Relaxed surfaces of PrIr3B2 (P6/mmm)

Miller indices refer to the conventional cell with roughly a = 5.6 Å, c = 3.0 Å. A slab's termination, or an adsorbate's site, needn't be the most stable one. Unless it was free, the lattice is the bulk crystal's, which may come from another functional.

A (0001) slab (20 B, 30 Ir and 10 Pr atoms), relaxed in PBEsol:
60
Lattice="5.5158 0 0 0 9.5536 0 0 0 31.0169" pbc="T T F"
Pr 2.758 4.777 7.672
B 0 2.997 8.108
B 0 6.557 8.108
Ir 0 4.777 9.13
Ir 1.429 2.477 9.438
Ir 4.087 2.477 9.438
Ir 1.429 7.076 9.438
Ir 4.087 7.076 9.438
Ir 2.758 0 9.573
Pr 0 0 10.539
B 2.758 1.557 10.927
B 0 3.176 10.868
Pr 2.758 4.777 10.899
B 0 6.378 10.868
B 2.758 7.996 10.927
Ir 0 4.777 12.374
Ir 2.758 0 12.472
Ir 1.376 2.392 12.461
Ir 4.14 2.392 12.461
Ir 1.376 7.162 12.461
Ir 4.14 7.162 12.461
Pr 0 0 13.868
B 2.758 1.607 13.966
B 0 3.219 13.977
Pr 2.758 4.777 13.997
B 0 6.334 13.977
B 2.758 7.946 13.966
Ir 2.758 0 15.483
Ir 1.379 2.388 15.508
Ir 4.137 2.388 15.508
Ir 0 4.777 15.534
Ir 1.379 7.165 15.508
Ir 4.137 7.165 15.508
Pr 0 0 17.02
B 2.758 1.557 17.039
B 2.758 7.996 17.039
B 0 3.169 17.051
Pr 2.758 4.777 17.149
B 0 6.384 17.051
Ir 0 4.777 18.545
Ir 2.758 0 18.643
Ir 1.382 2.385 18.556
Ir 4.134 2.385 18.556
Ir 1.382 7.169 18.556
Ir 4.134 7.169 18.556
Pr 0 0 20.118
B 2.758 1.601 20.149
B 0 3.22 20.09
B 0 6.334 20.09
B 2.758 7.953 20.149
Pr 2.758 4.777 20.478
Ir 0 4.777 21.443
Ir 1.329 2.299 21.579
Ir 4.187 2.299 21.579
Ir 1.329 7.254 21.579
Ir 4.187 7.254 21.579
Ir 2.758 0 21.886
B 2.758 1.78 22.909
B 2.758 7.773 22.909
Pr 0 0 23.345

A (10-11) slab (20 B, 30 Ir and 10 Pr atoms), relaxed in PBEsol:
60
Lattice="6.323 0 0 1.5114 9.9269 0 0 0 28.5365" pbc="T T F"
Ir 3.769 7.954 8.234
B 5.613 8.829 8.329
B 1.958 3.972 8.429
Pr 1.328 0.818 8.75
Pr 5.48 5.532 8.726
Ir 4.647 0.771 9.244
Ir 2.395 5.76 9.228
Ir 7.434 8.195 9.166
Ir 3.596 3.179 9.32
B 5.598 2.673 9.783
B 3.094 7.676 10.09
Ir 1.068 3.581 10.335
Ir 5.086 8.574 10.531
B 3.128 4.589 10.847
B 7.075 9.529 10.763
Pr 6.941 6.417 11.616
Pr 2.976 1.445 11.666
Ir 6.229 1.493 11.668
Ir 5.055 3.972 11.706
Ir 3.838 6.454 11.74
Ir 2.632 8.949 11.744
B 0.681 3.374 12.511
B 4.575 8.363 12.583
Ir 2.6 4.311 12.97
Ir 6.52 9.302 12.984
B 0.599 0.352 13.408
B 4.569 5.234 13.422
Ir 6.506 4.672 14.239
Ir 1.373 2.198 14.268
Pr 4.534 2.198 14.268
Pr 2.128 7.161 14.268
Ir 5.29 7.161 14.268
Ir 4.074 9.651 14.297
B 2.147 4.043 15.129
B 6.011 9.088 15.114
Ir 0.145 0.085 15.566
Ir 4.06 5.02 15.552
B 2.065 1.022 16.025
B 6.005 5.96 15.953
Ir 4.013 0.424 16.831
Ir 1.624 5.373 16.792
Ir 6.741 7.868 16.797
Ir 2.839 2.902 16.868
Pr 6.093 2.951 16.87
Pr 3.639 7.905 16.92
B 7.452 9.734 17.689
B 3.505 4.793 17.774
Ir 5.494 5.748 18.005
Ir 1.677 0.815 18.202
B 1.163 6.646 18.447
B 3.47 1.723 18.753
Ir 5.472 1.217 19.217
Ir 4.422 3.625 19.292
Ir 1.862 8.562 19.308
Ir 3.146 6.127 19.371
Pr 1.418 3.577 19.787
Pr 5.1 8.791 19.81
B 0.788 0.423 20.108
B 4.967 5.494 20.207
Ir 6.811 6.368 20.302

A (20-21) slab (24 B, 36 Ir and 12 Pr atoms), relaxed in PBEsol:
72
Lattice="8.2855 0 0 -3.6719 10.4025 0 0 0 26.9001" pbc="T T F"
Pr 4.307 10.236 7.823
B 0.619 9.089 8.444
B 2.579 3.748 8.467
Ir 5.455 0.48 8.921
B 6.69 2.337 8.94
Ir 0.579 3.019 8.874
Ir 3.627 5.689 8.94
Ir 2.628 8.206 8.882
Ir -1.377 8.413 8.876
Ir 4.626 3.092 8.962
B 4.783 7.557 8.956
Pr 0.352 5.956 9.199
Pr 2.465 0.893 9.39
B 4.817 4.638 10.304
B 2.909 9.777 10.307
Ir 5.875 6.502 10.645
Ir 7.724 1.252 10.66
Ir 6.846 3.847 10.65
Ir 2.647 3.868 10.693
Ir 0.781 9.039 10.676
Ir 4.937 9.061 10.666
B 0.629 3.122 10.907
B -1.251 8.356 10.909
Pr 2.716 6.81 11.519
Pr 4.613 1.631 11.595
B 0.535 0.192 12.179
B -1.3 5.385 12.156
Ir 1.665 2.048 12.523
Ir 0.734 4.644 12.509
Ir 4.898 4.66 12.515
Ir -0.21 7.232 12.488
Ir -1.115 9.844 12.506
Ir 3.052 9.849 12.519
B 2.834 3.917 12.832
B 0.976 9.129 12.812
Pr 5.055 7.624 13.449
Pr 6.95 2.463 13.451
B 2.743 0.958 14.088
B 0.886 6.169 14.068
Ir 0.668 0.238 14.381
Ir 4.834 0.243 14.394
Ir 3.93 2.855 14.412
Ir -1.179 5.427 14.385
Ir 2.986 5.443 14.391
Ir 2.054 8.039 14.377
B 5.02 4.702 14.744
B 3.185 9.894 14.722
Pr -0.894 8.456 15.305
Pr 1.003 3.277 15.381
B 4.971 1.731 15.991
B 3.09 6.965 15.993
Ir 2.938 1.047 16.224
Ir 7.068 1.026 16.235
Ir 1.072 6.219 16.207
Ir 5.159 6.239 16.25
Ir 4.281 8.835 16.24
Ir 6.13 3.585 16.255
B 0.811 0.31 16.593
B -1.097 5.449 16.596
Pr 1.254 9.194 17.51
Pr 3.367 4.131 17.701
B 7.222 2.53 17.944
Ir -0.906 6.995 17.938
Ir 5.096 1.673 18.025
Ir 1.091 1.881 18.018
Ir 0.093 4.398 17.96
Ir 3.14 7.068 18.026
B 5.315 7.75 17.961
Ir -1.736 9.606 17.979
B 1.14 6.339 18.434
B 3.1 0.998 18.456
Pr 4.026 10.253 19.077

A (11-21) slab (20 B, 30 Ir and 10 Pr atoms), relaxed in PBEsol:
60
Lattice="8.2855 0 0 0 9.5536 0 0 0 25.8498" pbc="T T F"
Ir 7.888 0 8.198
Pr 4.482 0 8.502
Pr 0.147 4.777 8.613
B 4.807 2.984 8.736
B 4.807 6.569 8.736
B 0.715 1.704 8.758
B 0.715 7.85 8.758
Ir 6.814 2.295 8.96
Ir 2.79 2.392 9.013
Ir 2.79 7.161 9.013
Ir 6.814 7.259 8.96
Ir 5.704 4.777 9.668
Ir 1.719 0 9.971
B 7.004 3.23 10.834
Pr 2.745 4.777 10.761
B 7.004 6.324 10.834
Pr 6.844 0 10.912
B 2.866 1.61 10.882
Ir 0.747 2.404 10.88
Ir 4.925 2.429 10.925
Ir 0.747 7.15 10.88
Ir 4.925 7.125 10.925
B 2.866 7.944 10.882
Ir 3.938 0 11.91
Ir 8.146 4.777 11.884
B 5.083 1.603 12.911
Ir 3.013 2.388 12.925
Ir 7.156 2.388 12.925
B 0.943 3.174 12.939
Pr 5.101 4.777 12.882
B 0.943 6.38 12.939
Ir 3.013 7.165 12.925
Ir 7.156 7.165 12.925
B 5.083 7.951 12.911
Pr 0.925 0 12.967
Ir 2.088 4.777 13.94
Ir 6.165 0 13.966
Ir 1.101 2.348 14.925
Pr 7.468 4.777 14.938
Ir 1.101 7.206 14.925
B 7.308 1.547 15.016
Ir 5.28 2.373 14.97
B 3.16 3.167 14.968
B 3.16 6.387 14.968
Ir 5.28 7.181 14.97
B 7.308 8.007 15.016
Pr 3.282 0 15.089
Ir 4.307 4.777 15.878
Ir 0.323 0 16.182
Ir 3.236 2.384 16.837
Ir 3.236 7.169 16.837
Ir 7.497 2.482 16.889
Ir 7.497 7.071 16.889
B 1.219 1.792 17.114
B 5.312 3.073 17.092
B 5.312 6.481 17.092
B 1.219 7.761 17.114
Pr 5.879 0 17.237
Pr 1.545 4.777 17.348
Ir 6.424 4.777 17.652

A (30-31) slab (32 B, 48 Ir and 16 Pr atoms), relaxed in PBEsol:
96
Lattice="10.7904 0 0 -2.8195 10.6651 0 0 0 26.8842" pbc="T T F"
Ir -0.83 8.33 7.889
Pr 2.328 0.602 8.497
B 5.432 4.29 8.507
Pr 0.91 5.958 8.498
B 8.025 7.813 8.477
B 4.09 9.628 8.48
Ir 8.261 0.682 8.718
Ir 7.495 3.486 8.723
Ir 6.837 6.06 8.721
Ir 6.139 8.768 8.72
B 9.266 2.462 8.861
Ir 3.513 3.781 9.234
Ir 2.209 9.144 9.216
Pr 5.406 1.447 9.519
Pr 4.002 6.746 9.526
B 0.128 8.589 9.617
B 1.433 3.233 9.662
Ir 0.037 1.5 9.944
Ir -0.638 4.051 9.952
B 8.13 5.018 9.97
Ir -1.45 6.771 10.004
Ir -2.136 9.392 10
B 6.738 10.319 9.958
Ir 5.98 4.443 10.698
Ir 4.596 9.764 10.705
Ir 2.542 2.098 11.246
B 3.945 3.898 11.222
Ir 1.839 4.769 11.247
Ir 1.162 7.451 11.243
B 2.551 9.231 11.234
Ir 0.463 10.092 11.243
B 1.29 0.316 11.316
B -0.127 5.698 11.328
Pr 7.88 2.088 11.438
Pr 6.488 7.416 11.428
Ir 8.651 5.135 12.102
Ir 7.225 10.472 12.087
B 3.878 1.039 12.613
B 2.484 6.349 12.62
Ir 5.85 0.128 12.667
Ir 5.141 2.784 12.66
Ir 4.449 5.458 12.669
Ir 3.749 8.116 12.675
Pr -1.555 8.152 12.745
Pr -0.158 2.805 12.779
B 6.579 4.57 12.8
B 5.151 9.939 12.802
Ir 1.866 0.482 13.436
Ir 0.466 5.839 13.448
B 6.543 1.752 14.085
Pr 2.49 3.516 14.105
B 5.152 7.048 14.082
Pr 1.068 8.835 14.139
Ir 8.673 0.864 14.215
Ir 7.981 3.538 14.225
Ir 7.273 6.193 14.217
Ir 6.554 8.871 14.209
B 9.244 5.283 14.271
B 7.819 10.638 14.265
Ir 4.471 1.187 14.782
Ir 3.078 6.515 14.797
Pr 5.243 4.234 15.446
Pr 3.815 9.571 15.456
B 2.459 0.624 15.556
Ir 0.493 1.553 15.637
Ir -0.21 4.224 15.638
B 1.042 6.006 15.568
Ir -0.95 6.895 15.641
Ir -1.649 9.536 15.641
B 9.177 2.423 15.662
B 7.751 7.756 15.65
Ir 7.142 1.878 16.187
Ir 5.706 7.222 16.179
B 4.992 1.303 16.914
Ir 2.97 2.27 16.932
Ir 2.295 4.822 16.94
B 3.565 6.668 16.926
Ir 1.649 7.595 16.885
Ir 0.962 10.216 16.88
B 0.898 3.089 17.223
B -0.615 8.398 17.267
Pr 7.716 4.875 17.365
Pr 6.301 10.24 17.358
Ir 9.61 2.54 17.65
Ir 8.093 7.843 17.668
B 3.856 3.86 18.023
Ir 6.285 0.261 18.163
Ir 5.627 2.836 18.162
Ir 4.861 5.64 18.166
Ir 4.164 8.218 18.164
Pr 1.422 0.363 18.387
B 7.69 2.031 18.377
Pr 0.004 5.72 18.387
B 6.213 7.359 18.404
B 2.278 9.174 18.407
Ir 0.343 8.657 18.995

A (20-21) slab (12 B, 18 Ir and 6 Pr atoms), relaxed in PBEsol with the first 14 atoms held:
36
Lattice="5.5158 0 0 2.7579 7.8131 0 0 0 26.2701" pbc="T T F"
B 2.758 1.473 10.93
Pr 5.516 4.893 11.56
B 5.516 0.499 12.19
Ir 1.379 2.209 12.505
Ir 4.137 2.209 12.505
Ir 2.758 6.116 12.505
B 2.758 3.919 12.82
Pr 5.516 7.339 13.45
B 5.516 2.946 14.08
Ir 5.516 0.749 14.395
Ir 4.137 4.656 14.395
Ir 6.895 4.656 14.395
B 2.758 6.365 14.71
Pr 2.758 1.972 15.34
Pr 2.758 7.447 7.845
B 2.758 3.511 8.452
Ir 2.758 1.398 8.85
Ir 4.157 5.211 8.89
Ir 6.875 5.211 8.89
B 5.516 6.978 8.852
Pr 5.516 2.503 9.429
B 2.758 5.918 10.312
Ir 4.133 7.633 10.635
Ir 6.898 7.633 10.635
Ir 2.758 3.67 10.663
B 5.516 5.276 15.949
Ir 5.516 3.11 16.195
Ir 4.142 6.991 16.269
Ir 6.89 6.991 16.269
B 5.516 0.826 16.612
Pr 2.758 4.45 17.632
B 5.516 7.797 17.742
Ir 1.357 1.595 17.965
Ir 4.159 1.595 17.965
Ir 5.516 5.268 17.977
B 5.516 3.236 18.452

A (11-21) slab (10 B, 15 Ir and 5 Pr atoms), relaxed in PBEsol with the first 12 atoms held:
30
Lattice="6.323 0 0 -0.8944 6.2594 0 0 0 24.8208" pbc="T T F"
Ir 4.981 5.744 10.867
Ir 3.47 0.356 11.896
B 5.429 1.399 11.896
Ir -0.139 3.485 11.896
Pr 3.023 3.485 11.896
B 0.617 5.572 11.896
Ir 1.064 1.227 12.925
B 3.023 1.055 13.954
Ir 4.981 2.098 13.954
B 0.617 3.142 13.954
Ir 1.373 5.228 13.954
Pr 4.534 5.228 13.954
Pr 5.245 6.048 7.618
B 4.093 2.031 7.758
B 1.432 4.339 7.758
Ir 3.287 0.097 7.989
Ir -0.369 3.268 7.989
Ir 3.348 3.86 8.611
Pr 1.462 1.686 9.784
Ir 4.67 1.755 9.883
B 5.368 3.868 9.857
Ir 1.077 4.871 9.883
B 3.069 5.861 9.857
Ir 2.517 2.902 14.928
Ir 3.79 0.572 15.868
Ir 0.03 3.833 15.868
B 4.503 2.564 16.114
B 1.901 4.82 16.114
Pr 0.761 0.877 16.278
Ir 3.918 4.517 16.673
